Relaxed crystal structures

K2ZnI4 (P21/m), relaxed in PBE:
{"group": "P2_1/m", "cell": {"a": 8.019, "b": 8.319, "c": 9.782, "beta": 107.82}, "sites": [["K", "2e", 0.2216, 0.25, 0.0538], ["K", "2e", 0.2515, 0.25, 0.5635], ["Zn", "2e", 0.7738, 0.25, 0.1973], ["I", "2e", 0.5811, 0.25, 0.3727], ["I", "2e", 0.593, 0.25, 0.9234], ["I", "4f", -0.0085, 0.499, 0.2558]]}

Cs3ZnBr5 (I4/mcm), relaxed in PBE:
{"group": "I4/mcm", "cell": {"a": 9.905, "c": 15.409}, "sites": [["Cs", "4a", 0, 0, 0.25], ["Cs", "8h", 0.6644, 0.1644, 0], ["Zn", "4b", 0, 0.5, 0.25], ["Br", "4c", 0, 0, 0], ["Br", "16l", 0.1394, 0.6394, 0.1559]]}

K4I3Br (Pm-3m), relaxed in PBE:
{"group": "Pm-3m", "cell": {"a": 7.081}, "sites": [["Br", "1a", 0, 0, 0], ["I", "3c", 0, 0.5, 0.5], ["K", "1b", 0.5, 0.5, 0.5], ["K", "3d", 0.5, 0, 0]]}

ZnBr6 (I41/a), relaxed in PBE:
{"group": "I4_1/a", "origin": 2, "cell": {"a": 11, "c": 21.009}, "sites": [["Zn", "4a", 0, 0.25, 0.125], ["Br", "8c", 0, 0, 0], ["Br", "16f", 0.1479, 0.1395, 0.0605]]}

ZnI3Br (Fddd), relaxed in PBE:
{"group": "Fddd", "origin": 2, "cell": {"a": 34.783, "b": 14.45, "c": 20.18}, "sites": [["Zn", "16e", 0.0787, 0.125, 0.125], ["Br", "16g", 0.125, 0.125, 0.218], ["I", "16c", 0, 0, 0], ["I", "32h", 0.037, -0.026, 0.1298]]}

ZnI3Br (I4122), relaxed in PBE:
{"group": "I4_122", "cell": {"a": 17.085, "c": 22.146}, "sites": [["Zn", "8d", 0.0666, 0.0666, 0], ["Br", "8c", 0, 0, 0.0847], ["I", "8f", 0.0393, 0.25, 0.125], ["I", "16g", 0.0367, 0.2173, -0.0053]]}

KBr3 (Pnma), relaxed in PBE:
{"group": "Pnma", "cell": {"a": 9.868, "b": 6.434, "c": 9.105}, "sites": [["K", "4c", 0.8196, 0.25, 0.4763], ["Br", "4c", 0.1602, 0.25, 0.3607], ["Br", "4c", 0.3649, 0.25, 0.5499], ["Br", "4c", 0.5591, 0.25, 0.7297]]}
